Relaxed crystal structures

Zn2SnSiAs4 (I-42m), relaxed in r2SCAN+rVV10:
{"group": "I-42m", "cell": {"a": 5.681, "c": 11.379}, "sites": [["Sn", "2a", 0, 0, 0], ["Si", "2b", 0, 0, 0.5], ["Zn", "4d", 0, 0.5, 0.25], ["As", "8i", 0.2297, 0.2297, 0.3694]]}

Zn2GeSiAs4 (I-42m), relaxed in r2SCAN+rVV10:
{"group": "I-42m", "cell": {"a": 5.543, "c": 11.312}, "sites": [["Ge", "2a", 0, 0, 0], ["Si", "2b", 0, 0, 0.5], ["Zn", "4d", 0, 0.5, 0.25], ["As", "8i", 0.2433, 0.2433, 0.374]]}

NaZn2AlTe4 (I-42m), relaxed in r2SCAN+rVV10:
{"group": "I-42m", "cell": {"a": 6.421, "c": 12.015}, "sites": [["Na", "2a", 0, 0, 0], ["Al", "2b", 0, 0, 0.5], ["Zn", "4d", 0, 0.5, 0.25], ["Te", "8i", 0.2285, 0.2285, 0.3675]]}

Zn2AuAlTe4 (I-42m), relaxed in r2SCAN+rVV10:
{"group": "I-42m", "cell": {"a": 6.159, "c": 12.161}, "sites": [["Au", "2a", 0, 0, 0], ["Al", "2b", 0, 0, 0.5], ["Zn", "4d", 0, 0.5, 0.25], ["Te", "8i", 0.2431, 0.2431, 0.3727]]}

Zn2AuInTe4 (I-42m), relaxed in r2SCAN+rVV10:
{"group": "I-42m", "cell": {"a": 6.247, "c": 12.466}, "sites": [["Au", "2a", 0, 0, 0], ["In", "2b", 0, 0, 0.5], ["Zn", "4d", 0, 0.5, 0.25], ["Te", "8i", 0.2556, 0.2556, 0.3675]]}

Zn4SbTe2I (I-42m), relaxed in r2SCAN:
{"group": "I-42m", "cell": {"a": 6.173, "c": 12.474}, "sites": [["I", "2a", 0, 0, 0], ["Sb", "2b", 0, 0, 0.5], ["Te", "4d", 0, 0.5, 0.25], ["Zn", "8i", 0.2265, 0.2265, 0.3702]]}

Zn4SbPI2 (I-42m), relaxed in r2SCAN+rVV10:
{"group": "I-42m", "cell": {"a": 6.054, "c": 12.051}, "sites": [["Sb", "2a", 0, 0, 0], ["P", "2b", 0, 0, 0.5], ["I", "4d", 0, 0.5, 0.25], ["Zn", "8i", 0.2329, 0.2329, 0.4056]]}

Zn4SbAsI2 (I-42m), relaxed in r2SCAN+rVV10:
{"group": "I-42m", "cell": {"a": 6.137, "c": 12.082}, "sites": [["Sb", "2a", 0, 0, 0], ["As", "2b", 0, 0, 0.5], ["I", "4d", 0, 0.5, 0.25], ["Zn", "8i", 0.2386, 0.2386, 0.4031]]}
